Relaxed surfaces of Sc3Zr6B16Hg4 (P-3m1)

Miller indices refer to the conventional cell with roughly a = 3.2 Å, c = 40.7 Å. A slab's termination, or an adsorbate's site, needn't be the most stable one. Unless it was free, the lattice is the bulk crystal's, which may come from another functional.

A (0001) slab (16 B, 4 Hg, 3 Sc and 6 Zr atoms), relaxed in r2SCAN:
29
Lattice="3.1763 0 0 -1.5882 2.7508 0 0 0 53.1345" pbc="T T F"
Hg 0 1.834 7.349
Hg 1.588 0.917 10.047
Sc 0 0 12.492
B 0 1.834 14.146
B 1.588 0.917 14.154
Zr 0 0 15.945
B 1.588 0.917 17.717
B 0 1.834 17.717
Zr 0 0 19.491
B 1.588 0.917 21.26
B 0 1.834 21.26
Zr 0 0 23.027
B 1.588 0.917 24.812
B 0 1.834 24.813
Sc 0 0 26.567
B 1.588 0.917 28.322
B 0 1.834 28.322
Zr 0 0 30.107
B 1.588 0.917 31.874
B 0 1.834 31.874
Zr 0 0 33.643
B 1.588 0.917 35.418
B 0 1.834 35.417
Zr 0 0 37.19
B 1.588 0.917 38.988
B 0 1.834 38.98
Sc 0 0 40.642
Hg 0 1.834 43.088
Hg 1.588 0.917 45.785

A (01-16) slab (80 B, 20 Hg, 15 Sc and 30 Zr atoms), relaxed in r2SCAN with the first 49 atoms held:
145
Lattice="3.1763 0 0 0 44.0174 0 0 0 27.6698" pbc="T T F"
B 0 43.766 11.558
B 1.588 36.153 11.67
B 1.588 15.304 12.19
B 0 7.672 12.309
Hg 0 22.489 12.251
B 1.588 0.092 12.408
Sc 0 17.175 12.422
Hg 1.588 19.771 12.362
Zr 1.588 9.655 12.497
B 0 36.498 12.52
Sc 0 2.063 12.6
B 0 11.645 12.681
Zr 1.588 38.488 12.704
B 1.588 4.034 12.792
Hg 1.588 28.372 12.839
Sc 0 30.968 12.778
Hg 0 25.654 12.949
B 0 40.471 12.891
B 1.588 32.839 13.01
B 1.588 11.99 13.531
B 0 4.377 13.642
Zr 0 13.98 13.715
B 1.588 40.815 13.741
Zr 1.588 6.379 13.822
B 1.588 15.982 13.894
B 0 33.193 13.857
Zr 0 42.795 13.929
B 0 8.36 14.01
Zr 1.588 35.194 14.036
B 1.588 0.78 14.108
B 0 37.185 14.22
B 0 16.336 14.74
Hg 1.588 23.521 14.801
B 1.588 8.704 14.86
Hg 0 20.802 14.912
B 0 1.124 14.958
Zr 0 10.686 15.047
Sc 1.588 18.206 14.973
B 1.588 37.529 15.07
Sc 1.588 3.094 15.15
B 1.588 12.676 15.231
B 0 5.065 15.342
Sc 1.588 32 15.328
Zr 0 39.52 15.254
Hg 0 29.404 15.389
B 1.588 41.502 15.441
Hg 1.588 26.685 15.499
B 0 33.87 15.56
B 0 13.021 16.081
Hg 1.588 26.729 6.907
Sc 0 29.313 7.316
Sc 0 0.08 7.574
Hg 0 24.085 7.613
Zr 1.588 36.498 7.675
B 1.588 1.844 7.916
B 0 9.78 7.868
B 0 38.304 7.921
B 1.588 30.791 8.073
B 1.588 9.949 8.328
B 0 2.289 8.557
Zr 0 12.045 8.63
B 1.588 38.732 8.592
Zr 1.588 4.311 8.74
B 0 31.172 8.787
Zr 0 40.708 8.837
Zr 1.588 33.144 8.945
B 1.588 13.831 8.975
B 0 6.131 9.056
B 0 35.144 9.126
B 1.588 42.748 9.059
Hg 1.588 21.431 9.287
Hg 0 18.714 9.593
B 0 14.243 9.664
B 1.588 6.553 9.751
Sc 1.588 16.102 9.837
Zr 0 8.554 9.911
Hg 0 27.318 9.855
B 1.588 35.484 9.946
B 0 43.068 9.86
Sc 1.588 1.021 10.136
B 1.588 10.619 10.105
Sc 1.588 29.916 10.225
Zr 0 37.444 10.197
B 0 3.033 10.251
Hg 1.588 24.64 10.328
B 1.588 39.444 10.331
B 0 31.819 10.461
B 0 10.962 10.948
B 1.588 3.378 11.084
Zr 1.588 12.933 11.216
B 0 39.795 11.166
Zr 0 5.335 11.336
B 1.588 32.19 11.282
B 0 14.953 11.353
Zr 1.588 41.759 11.376
B 1.588 7.309 11.464
Zr 0 34.184 11.483
B 1.588 5.421 16.188
Zr 0 7.43 16.308
Zr 1.588 14.99 16.269
B 0 41.852 16.274
B 1.588 34.217 16.397
Zr 1.588 43.837 16.426
B 0 16.986 16.469
Zr 0 36.232 16.533
B 1.588 9.385 16.58
B 0 1.797 16.684
B 1.588 38.197 16.799
B 1.588 17.359 17.289
B 0 9.735 17.419
Hg 0 24.532 17.417
B 1.588 2.134 17.52
Zr 1.588 11.742 17.549
Sc 0 19.261 17.526
B 0 38.535 17.643
Sc 0 4.201 17.712
B 0 13.696 17.806
Zr 1.588 40.581 17.827
B 1.588 6.211 17.869
Hg 1.588 21.858 17.898
Sc 0 33.064 17.91
B 0 42.548 17.975
B 1.588 34.923 18.084
Hg 1.588 30.452 18.156
Hg 0 27.738 18.468
B 0 6.644 18.565
B 1.588 14.037 18.625
B 1.588 42.941 18.677
Zr 0 16.033 18.807
B 0 35.333 18.775
Zr 1.588 8.436 18.925
Zr 0 0.694 19.021
B 1.588 18.004 18.963
B 0 10.459 19.146
Zr 1.588 37.114 19.122
B 1.588 2.792 19.309
B 0 39.206 19.421
B 0 2.968 19.741
B 0 18.386 19.678
B 1.588 10.891 19.822
B 1.588 39.385 19.879
Zr 0 12.684 20.079
Hg 1.588 25.09 20.133
Sc 1.588 19.864 20.435
Hg 0 22.448 20.848

A (10-16) slab (80 B, 20 Hg, 15 Sc and 30 Zr atoms), relaxed in r2SCAN with the first 47 atoms held:
145
Lattice="3.1763 0 0 0 44.0174 0 0 0 27.6701" pbc="T T F"
B 0 0.252 11.558
B 1.588 7.863 11.669
Hg 0 15.989 11.989
B 1.588 28.723 12.194
B 0 36.345 12.31
Sc 0 26.843 12.422
B 1.588 43.925 12.408
B 0 7.52 12.52
Zr 1.588 34.363 12.497
Sc 0 41.955 12.6
Zr 1.588 5.529 12.704
B 0 32.371 12.68
Sc 0 13.049 12.778
B 1.588 39.984 12.792
B 0 3.547 12.891
B 1.588 11.169 13.006
Hg 0 23.903 13.212
B 1.588 32.029 13.531
B 0 39.64 13.642
B 1.588 3.203 13.741
Zr 0 30.037 13.715
Hg 1.588 18.02 13.799
Zr 1.588 37.638 13.822
Zr 0 1.222 13.929
B 0 10.835 13.86
B 1.588 28.026 13.89
Zr 1.588 8.823 14.036
Hg 0 20.84 13.951
B 0 35.657 14.01
B 1.588 43.238 14.108
B 0 6.832 14.22
Hg 1.588 14.958 14.539
B 0 27.692 14.744
B 1.588 35.314 14.86
Sc 1.588 25.811 14.973
Zr 0 33.331 15.047
B 0 42.893 14.958
B 1.588 6.489 15.07
B 1.588 31.34 15.231
Sc 1.588 40.923 15.15
Zr 0 4.498 15.254
Sc 1.588 12.018 15.328
B 0 38.953 15.342
B 1.588 2.515 15.441
B 0 10.137 15.557
Hg 1.588 22.871 15.762
B 0 30.997 16.081
Sc 0 14.636 7.297
Sc 0 43.937 7.574
Zr 1.588 7.514 7.676
B 0 5.708 7.922
B 0 34.248 7.869
B 1.588 42.174 7.916
B 1.588 13.175 8.059
Hg 1.588 19.921 8.116
Hg 0 25.856 8.13
Hg 0 22.796 8.219
B 1.588 34.076 8.328
Hg 1.588 16.925 8.504
B 1.588 5.28 8.594
Zr 0 31.981 8.629
B 0 41.729 8.557
Zr 1.588 39.707 8.74
Zr 0 3.307 8.836
B 0 12.825 8.792
Zr 1.588 10.855 8.945
B 1.588 30.212 8.982
B 1.588 1.268 9.059
B 0 8.863 9.126
B 0 37.887 9.055
B 0 29.79 9.669
Sc 1.588 27.912 9.779
B 1.588 37.466 9.752
B 0 0.948 9.861
B 1.588 8.527 9.948
Zr 0 35.467 9.913
B 1.588 33.403 10.106
Sc 1.588 42.997 10.136
Zr 0 6.569 10.197
Sc 1.588 14.097 10.212
B 1.588 4.571 10.331
B 0 40.985 10.251
B 0 12.186 10.455
Hg 1.588 24.875 10.714
Hg 0 18.877 10.899
B 0 33.058 10.947
Hg 1.588 21.787 11.084
B 1.588 40.64 11.084
B 0 4.221 11.167
Zr 1.588 31.085 11.219
B 1.588 11.836 11.284
B 0 29.054 11.344
Zr 0 38.683 11.336
Zr 1.588 2.258 11.376
Zr 0 9.831 11.483
B 1.588 36.71 11.465
B 1.588 38.597 16.188
B 0 2.165 16.274
Zr 1.588 29.03 16.269
Zr 0 36.589 16.308
Zr 1.588 0.18 16.426
B 1.588 9.812 16.406
Zr 0 7.785 16.53
B 0 27.023 16.466
B 1.588 34.635 16.579
Hg 0 17.073 16.667
B 0 42.219 16.684
B 1.588 5.817 16.799
Hg 1.588 19.983 16.849
Hg 0 13.991 17.035
B 1.588 26.672 17.294
B 0 34.286 17.419
Sc 0 24.761 17.54
Zr 1.588 32.279 17.548
B 1.588 41.883 17.52
B 0 5.478 17.642
Sc 0 39.816 17.713
Zr 1.588 3.433 17.826
B 0 30.329 17.804
B 1.588 37.808 17.868
B 0 1.467 17.974
Sc 0 10.957 17.969
B 1.588 9.079 18.079
B 1.588 29.99 18.625
B 0 37.375 18.565
B 1.588 1.076 18.678
B 0 8.659 18.768
Zr 0 28.003 18.807
Zr 1.588 35.585 18.926
B 1.588 26.034 18.959
Zr 0 43.322 19.021
Zr 1.588 6.896 19.123
B 0 33.563 19.144
Hg 0 21.936 19.247
B 1.588 41.226 19.31
B 0 4.804 19.42
Hg 1.588 16.074 19.535
Hg 1.588 13.015 19.619
Hg 0 18.945 19.631
B 0 25.684 19.693
B 0 41.048 19.742
B 1.588 33.133 19.82
B 1.588 4.622 19.879
Zr 0 31.341 20.077
Sc 1.588 24.225 20.456

A (01-14) slab (64 B, 16 Hg, 12 Sc and 24 Zr atoms), relaxed in r2SCAN with the first 44 atoms held:
116
Lattice="3.1763 0 0 0 42.2634 0 0 0 25.8068" pbc="T T F"
B 1.588 9.742 11.041
Hg 0 20.319 11.038
B 0 6.081 11.079
B 0 41.046 11.147
B 1.588 37.376 11.187
B 1.588 30.034 11.267
Zr 0 11.696 11.464
Sc 1.588 0.716 11.575
Zr 0 32 11.687
B 1.588 13.661 11.884
B 0 2.649 12.004
B 1.588 6.32 11.964
Hg 0 23.376 12.113
B 1.588 33.954 12.11
B 0 37.615 12.072
Hg 1.588 26.088 12.331
Zr 0 8.265 12.389
Zr 1.588 39.558 12.498
Sc 0 28.673 12.584
B 1.588 10.219 12.812
B 0 13.91 12.766
B 1.588 2.887 12.889
B 0 41.524 12.917
B 1.588 30.502 13.041
B 0 34.193 12.995
Sc 1.588 15.739 13.223
Zr 0 4.853 13.309
Zr 1.588 36.147 13.418
Hg 0 18.324 13.475
B 1.588 6.797 13.734
B 0 10.458 13.697
Hg 1.588 21.036 13.694
B 0 38.092 13.843
B 1.588 41.763 13.803
B 0 30.751 13.923
Zr 1.588 12.412 14.12
Sc 0 1.432 14.231
Zr 1.588 32.716 14.343
B 0 14.377 14.539
B 0 7.036 14.62
B 1.588 3.366 14.66
B 1.588 38.331 14.728
Hg 1.588 24.092 14.769
B 0 34.67 14.766
Hg 0 16.794 7.726
B 1.588 8.94 7.825
Sc 1.588 14.274 7.963
B 0 40.269 7.975
Zr 0 3.481 8.099
Hg 1.588 19.484 8.068
B 1.588 29.255 8.068
Zr 1.588 34.775 8.193
B 0 9.055 8.308
B 1.588 40.375 8.431
B 0 29.37 8.545
B 1.588 5.208 8.553
B 0 36.509 8.653
Zr 1.588 11.036 8.86
Sc 0 0.125 8.97
Hg 1.588 22.514 9.146
Zr 1.588 31.357 9.066
B 0 5.546 9.296
B 0 12.987 9.266
Hg 0 25.273 9.34
B 1.588 2.004 9.405
B 1.588 36.84 9.389
B 0 33.292 9.482
Zr 1.588 7.498 9.701
Zr 0 38.779 9.823
Sc 1.588 27.879 9.879
B 1.588 13.214 10.121
B 0 9.506 10.152
B 0 2.225 10.251
B 1.588 33.514 10.338
B 1.588 40.832 10.266
B 0 29.779 10.384
Sc 0 15.055 10.547
Zr 1.588 4.136 10.726
Hg 1.588 17.596 10.682
Zr 0 35.417 10.825
Zr 1.588 8.995 14.982
Hg 0 26.816 15.125
Zr 0 40.276 15.081
Sc 1.588 29.357 15.259
B 1.588 14.633 15.423
B 0 3.58 15.541
B 0 10.898 15.469
B 1.588 42.187 15.556
B 0 31.198 15.686
B 1.588 34.906 15.655
Sc 0 16.533 15.928
Zr 1.588 5.633 15.984
Zr 0 36.914 16.106
B 1.588 11.12 16.325
B 0 0.145 16.402
B 0 7.572 16.417
Hg 1.588 19.139 16.467
B 1.588 31.425 16.541
B 1.588 38.866 16.511
Zr 0 13.055 16.74
Hg 0 21.898 16.661
Sc 1.588 2.024 16.837
Zr 0 33.376 16.947
B 1.588 7.903 17.154
B 1.588 15.042 17.262
B 0 39.204 17.254
B 0 4.037 17.375
B 1.588 35.357 17.498
Zr 0 9.637 17.613
B 0 15.157 17.739
Hg 0 24.928 17.739
Zr 1.588 40.93 17.707
B 1.588 4.143 17.832
Sc 0 30.138 17.844
B 0 35.472 17.982
Hg 1.588 27.618 18.08

A (01-11) slab (64 B, 16 Hg, 12 Sc and 24 Zr atoms), relaxed in r2SCAN with the first 54 atoms held:
116
Lattice="3.1763 0 0 -1.5882 40.8986 0 0 0 28.5636" pbc="T T F"
B 1.588 2.059 11.877
B 1.588 28.744 11.916
Sc 0 14.414 11.963
B 0 39.456 12.113
Zr 0 10.976 12.195
Zr 0 7.431 12.434
Hg 1.588 22.121 12.362
B 0 35.91 12.352
B 0 32.374 12.59
Zr 0 3.905 12.671
Hg 1.588 16.9 12.714
B 0 28.817 12.83
Sc 0 0.37 12.91
B 1.588 12.822 12.989
Hg 0 24.739 13.105
Zr 1.588 37.733 13.148
B 1.588 9.265 13.229
Zr 1.588 34.208 13.385
B 1.588 5.729 13.467
Hg 0 19.517 13.457
Zr 1.588 30.663 13.624
B 1.588 2.183 13.706
B 0 12.894 13.903
Sc 1.588 27.225 13.856
B 0 39.58 13.942
B 0 9.327 14.144
B 0 36.033 14.181
B 0 5.791 14.382
B 0 32.497 14.42
B 0 2.244 14.621
Sc 1.588 14.599 14.707
B 0 28.929 14.66
Zr 1.588 11.161 14.939
B 1.588 39.641 14.857
Hg 0 22.306 15.107
B 1.588 36.095 15.096
Zr 1.588 7.616 15.178
B 1.588 32.559 15.335
Zr 1.588 4.09 15.416
Hg 0 17.085 15.459
B 1.588 29.002 15.574
Sc 1.588 0.555 15.654
B 0 13.007 15.734
Hg 1.588 24.924 15.849
Zr 0 37.918 15.892
B 0 9.45 15.973
Zr 0 34.393 16.13
B 0 5.914 16.212
Hg 1.588 19.702 16.201
Zr 0 30.848 16.369
B 0 2.368 16.451
B 1.588 13.079 16.648
Sc 0 27.41 16.601
B 1.588 39.765 16.687
B 1.588 12.596 7.897
B 1.588 8.864 8.092
B 0 12.619 8.382
B 0 8.872 8.594
B 0 39.297 8.834
B 0 35.632 9.039
Sc 1.588 14.397 9.292
B 1.588 39.339 9.32
Zr 1.588 10.799 9.429
B 1.588 35.642 9.548
Hg 0 22.177 9.599
Zr 1.588 7.175 9.734
Hg 0 16.888 9.827
Hg 1.588 24.823 9.928
Zr 1.588 3.711 10.033
Sc 1.588 0.282 10.225
B 0 12.683 10.253
Hg 1.588 19.448 10.303
Zr 0 37.535 10.397
B 0 9.042 10.471
Zr 0 33.961 10.688
B 0 5.506 10.757
B 0 2.04 11.005
Zr 0 30.484 10.982
Sc 0 27.107 11.088
B 1.588 12.732 11.159
B 1.588 39.429 11.207
B 1.588 9.115 11.374
B 1.588 35.812 11.44
B 1.588 5.578 11.644
B 1.588 32.279 11.711
B 1.588 9.545 16.853
B 1.588 36.246 16.92
B 1.588 6.012 17.124
B 1.588 32.709 17.189
B 1.588 2.395 17.356
B 1.588 29.092 17.405
Sc 0 14.716 17.476
Zr 0 11.339 17.582
B 0 39.784 17.559
B 0 36.317 17.807
Zr 0 7.863 17.876
B 0 32.782 18.093
Zr 0 4.289 18.167
Sc 0 0.643 18.339
Hg 1.588 22.376 18.261
B 0 29.14 18.31
Zr 1.588 38.113 18.531
Hg 1.588 17 18.636
Hg 0 24.935 18.736
Zr 1.588 34.649 18.829
B 1.588 6.181 19.016
Hg 0 19.646 18.965
Zr 1.588 31.025 19.134
B 1.588 2.485 19.243
Sc 1.588 27.427 19.272
B 0 6.192 19.525
B 0 2.527 19.729
B 0 32.951 19.969
B 0 29.205 20.182
B 1.588 32.96 20.472
B 1.588 29.228 20.667

A (01-15) slab (64 B, 16 Hg, 12 Sc and 24 Zr atoms), relaxed in r2SCAN with the first 42 atoms held:
116
Lattice="3.1763 0 0 -1.5882 43.0615 0 0 0 25.175" pbc="T T F"
B 0 30.865 10.636
B 1.588 10.304 10.793
B 1.588 27.183 10.909
Zr 1.588 32.841 10.938
B 1.588 38.47 10.976
B 0 34.809 11.242
B 1.588 2.981 11.326
Sc 0 40.426 11.284
Zr 0 4.949 11.63
B 1.588 42.382 11.592
B 0 10.607 11.659
B 0 27.486 11.775
B 1.588 6.925 11.932
Sc 1.588 12.46 12.002
Hg 0 15.055 12.095
Hg 1.588 17.776 12.145
Zr 1.588 29.474 12.073
B 1.588 35.102 12.111
B 0 31.45 12.374
Zr 0 37.068 12.416
B 0 42.674 12.462
B 1.588 39.056 12.713
Zr 0 1.601 12.759
B 0 7.219 12.801
Hg 1.588 20.893 13.03
B 1.588 3.567 13.064
Zr 1.588 9.195 13.102
Hg 0 23.613 13.08
Sc 1.588 26.208 13.173
B 1.588 31.744 13.243
B 0 11.182 13.4
B 0 28.062 13.516
Zr 0 33.72 13.545
B 0 39.348 13.582
B 1.588 35.687 13.849
B 0 3.86 13.933
Sc 1.588 41.304 13.891
B 1.588 0.199 14.199
Zr 1.588 5.828 14.237
B 1.588 11.485 14.265
B 1.588 28.365 14.382
B 0 7.803 14.539
Hg 0 22.249 7.105
Hg 1.588 19.55 7.65
Sc 1.588 24.814 7.637
Zr 1.588 42.974 7.64
B 0 5.585 7.738
Zr 1.588 7.349 7.867
B 1.588 37.501 7.855
B 1.588 1.644 7.988
B 1.588 30.111 8.16
B 0 9.241 8.343
Zr 0 31.889 8.294
B 0 37.64 8.307
B 0 26.213 8.491
B 0 2.067 8.686
B 1.588 33.789 8.739
Sc 1.588 39.677 8.718
Zr 1.588 4.086 8.92
B 1.588 9.62 9.03
B 0 41.572 9.04
Hg 0 16.814 9.132
B 1.588 26.591 9.206
Sc 0 11.471 9.328
Hg 1.588 14.1 9.302
B 0 6.053 9.39
Zr 0 28.623 9.354
B 0 34.156 9.428
B 1.588 30.576 9.819
Zr 1.588 36.121 9.782
B 1.588 41.86 9.866
Hg 1.588 22.715 10.082
B 0 38.197 10.112
Zr 1.588 0.731 10.219
B 1.588 6.34 10.219
B 0 2.705 10.442
Hg 0 19.991 10.362
Zr 0 8.287 10.55
Sc 0 25.287 10.604
Sc 0 13.382 14.571
Zr 0 30.382 14.625
B 0 35.964 14.733
Hg 0 18.678 14.813
B 1.588 32.328 14.956
Zr 1.588 37.937 14.956
B 0 0.471 15.063
Hg 1.588 15.953 15.093
B 0 39.87 15.309
Zr 1.588 2.547 15.393
B 1.588 8.093 15.356
B 0 4.513 15.747
Zr 0 10.046 15.821
Sc 0 27.197 15.847
B 0 32.616 15.785
Hg 1.588 24.569 15.873
B 1.588 12.078 15.969
Hg 0 21.854 16.043
B 1.588 29.048 16.145
B 1.588 40.158 16.135
Zr 1.588 34.582 16.255
B 1.588 4.879 16.436
B 0 36.601 16.489
Sc 0 42.053 16.457
B 0 12.455 16.684
B 0 29.427 16.832
B 0 1.028 16.868
Zr 0 6.779 16.881
B 1.588 8.558 17.015
B 1.588 37.025 17.187
B 1.588 1.167 17.32
Zr 1.588 31.32 17.308
B 0 33.083 17.437
Sc 1.588 13.855 17.537
Hg 1.588 19.118 17.525
Zr 0 38.756 17.535
Hg 0 16.42 18.07

A (10-10) slab (64 B, 16 Hg, 12 Sc and 24 Zr atoms), relaxed in r2SCAN with the first 58 atoms held:
116
Lattice="3.1763 0 0 0 40.806 0 0 0 26.9201" pbc="T T F"
B 1.588 1.754 11.168
B 1.588 5.309 11.168
B 1.588 8.854 11.168
B 1.588 12.429 11.168
Hg 1.588 19.067 11.168
Hg 1.588 24.3 11.168
B 1.588 28.387 11.168
B 1.588 31.953 11.168
B 1.588 35.497 11.168
B 1.588 39.051 11.168
Sc 0 0 12.085
Zr 0 3.543 12.085
Zr 0 7.077 12.085
Zr 0 10.63 12.085
Sc 0 14.076 12.085
Sc 0 26.73 12.085
Zr 0 30.176 12.085
Zr 0 33.729 12.085
Zr 0 37.263 12.085
B 1.588 1.755 13.002
B 1.588 5.309 13.002
B 1.588 8.853 13.002
B 1.588 12.419 13.002
Hg 1.588 16.506 13.002
Hg 1.588 21.739 13.002
B 1.588 28.377 13.002
B 1.588 31.952 13.002
B 1.588 35.497 13.002
B 1.588 39.052 13.002
B 0 1.754 13.918
B 0 5.309 13.918
B 0 8.854 13.918
B 0 12.429 13.918
Hg 0 19.067 13.918
Hg 0 24.3 13.918
B 0 28.387 13.918
B 0 31.953 13.918
B 0 35.497 13.918
B 0 39.051 13.918
Sc 1.588 0 14.835
Zr 1.588 3.543 14.835
Zr 1.588 7.077 14.835
Zr 1.588 10.63 14.835
Sc 1.588 14.076 14.835
Sc 1.588 26.73 14.835
Zr 1.588 30.176 14.835
Zr 1.588 33.729 14.835
Zr 1.588 37.263 14.835
B 0 1.755 15.752
B 0 5.309 15.752
B 0 8.853 15.752
B 0 12.419 15.752
Hg 0 16.506 15.752
Hg 0 21.739 15.752
B 0 28.377 15.752
B 0 31.952 15.752
B 0 35.497 15.752
B 0 39.052 15.752
Hg 1.588 22.167 7.541
B 1.588 35.442 7.843
B 1.588 8.807 7.853
B 1.588 12.532 7.901
Hg 0 24.722 7.943
B 1.588 39.112 7.886
B 0 8.781 8.358
B 0 12.521 8.388
B 0 35.419 8.352
B 0 39.122 8.374
Zr 1.588 10.642 9.316
Sc 1.588 26.816 9.334
Zr 1.588 37.249 9.326
Sc 1.588 0.092 9.4
Zr 1.588 3.534 9.442
Zr 1.588 7.018 9.379
Sc 1.588 14.229 9.417
Zr 1.588 30.177 9.436
Zr 1.588 33.667 9.377
Hg 0 16.677 10.102
B 0 8.825 10.248
Hg 0 21.691 10.224
B 0 1.796 10.296
B 0 5.278 10.28
B 0 12.462 10.262
B 0 28.4 10.283
B 0 31.918 10.283
B 0 35.461 10.251
B 0 39.085 10.262
B 1.588 8.888 16.637
B 1.588 12.406 16.637
B 1.588 35.528 16.64
B 1.588 39.01 16.624
B 1.588 1.721 16.658
B 1.588 5.345 16.669
Hg 1.588 19.114 16.696
B 1.588 28.344 16.658
B 1.588 31.981 16.672
Hg 1.588 24.129 16.818
Zr 0 7.139 17.543
Zr 0 10.629 17.484
Sc 0 26.577 17.503
Zr 0 33.788 17.541
Zr 0 37.272 17.478
Sc 0 40.714 17.52
Zr 0 3.557 17.594
Sc 0 13.99 17.586
Zr 0 30.164 17.604
B 1.588 1.684 18.546
B 1.588 28.285 18.532
B 1.588 5.387 18.569
B 1.588 32.025 18.562
B 0 1.694 19.034
Hg 1.588 16.084 18.977
B 0 28.274 19.019
B 0 5.364 19.077
B 0 31.999 19.067
Hg 0 18.639 19.38

A (10-11) slab (64 B, 16 Hg, 12 Sc and 24 Zr atoms), relaxed in r2SCAN with the first 62 atoms held:
116
Lattice="3.1763 0 0 1.5882 40.8986 0 0 0 29.4579" pbc="T T F"
B 1.588 31.572 11.846
B 1.588 4.865 11.884
B 1.588 8.401 12.122
B 1.588 35.108 12.085
B 1.588 38.654 12.324
B 1.588 11.959 12.362
Sc 3.176 26.299 12.41
B 3.176 1.257 12.56
Hg 1.588 16.036 12.637
Zr 3.176 29.738 12.642
B 3.176 4.804 12.799
Zr 3.176 33.283 12.881
B 3.176 8.34 13.037
Hg 1.588 21.258 12.989
Zr 3.176 36.808 13.118
B 3.176 11.908 13.278
B 1.588 27.881 13.436
Sc 3.176 40.344 13.357
Zr 1.588 2.98 13.595
Hg 3.176 18.531 13.724
B 1.588 31.448 13.676
Zr 1.588 6.506 13.833
B 1.588 34.985 13.914
Zr 1.588 10.051 14.072
Hg 3.176 23.752 14.076
B 1.588 38.531 14.154
Sc 1.588 13.489 14.303
B 3.176 1.134 14.39
B 3.176 27.83 14.351
B 3.176 4.68 14.629
B 3.176 31.387 14.591
B 3.176 34.923 14.829
B 3.176 8.216 14.867
B 3.176 11.774 15.107
B 3.176 38.469 15.068
Sc 1.588 26.114 15.155
B 1.588 1.072 15.304
Hg 3.176 15.851 15.382
Zr 1.588 29.553 15.386
B 1.588 4.619 15.543
Zr 1.588 33.098 15.625
Hg 3.176 21.073 15.734
B 1.588 8.155 15.782
Zr 1.588 36.623 15.863
B 1.588 11.723 16.022
Sc 1.588 40.159 16.101
B 3.176 27.696 16.18
Zr 3.176 2.795 16.34
B 3.176 31.263 16.421
Hg 1.588 18.346 16.469
Zr 3.176 6.321 16.577
B 3.176 34.8 16.659
Zr 3.176 9.866 16.816
Hg 1.588 23.567 16.821
B 3.176 38.346 16.898
Sc 3.176 13.304 17.048
B 1.588 0.949 17.134
B 1.588 27.645 17.096
B 1.588 31.202 17.336
B 1.588 4.495 17.373
B 1.588 8.031 17.612
B 1.588 34.738 17.574
Hg 1.591 22.139 7.572
Hg 3.176 24.714 7.998
B 1.588 35.278 8.763
B 1.588 38.938 9.053
B 3.176 35.221 9.27
B 3.176 38.915 9.541
Sc 1.588 26.649 9.621
B 3.177 8.519 9.718
B 3.176 12.189 9.997
Zr 1.588 29.934 9.995
B 1.588 8.459 10.226
Hg 3.179 21.464 10.237
Zr 1.588 33.406 10.177
Zr 1.588 36.982 10.365
B 1.588 12.154 10.492
B 3.176 28.107 10.733
Sc 1.588 40.618 10.684
Zr 3.176 3.154 10.956
B 3.176 31.601 10.962
Zr 3.176 6.643 11.129
Hg 1.587 24.057 11.09
B 3.176 35.136 11.169
Zr 3.176 10.236 11.308
B 3.176 38.75 11.423
Sc 3.176 13.767 11.627
B 1.588 28.046 11.613
B 1.588 1.361 11.693
B 1.588 11.558 17.845
Sc 3.176 25.836 17.831
B 1.588 38.242 17.765
B 3.176 0.854 18.035
Zr 3.176 29.367 18.15
B 3.176 4.468 18.289
Zr 3.176 32.961 18.329
Hg 1.589 15.547 18.368
B 3.176 8.002 18.496
Zr 3.176 36.45 18.502
B 3.177 11.497 18.725
Sc 3.176 39.884 18.774
B 1.588 27.45 18.966
Zr 1.588 2.622 19.093
Hg 3.173 18.14 19.221
B 1.588 31.145 19.232
Zr 1.588 6.197 19.281
Zr 1.588 9.669 19.463
B 3.176 27.415 19.461
B 3.176 31.084 19.74
Sc 1.588 12.955 19.837
B 3.176 0.689 19.917
B 3.176 4.382 20.188
B 1.588 0.665 20.404
B 1.588 4.326 20.695
Hg 3.176 14.89 21.46
Hg 1.586 17.464 21.886
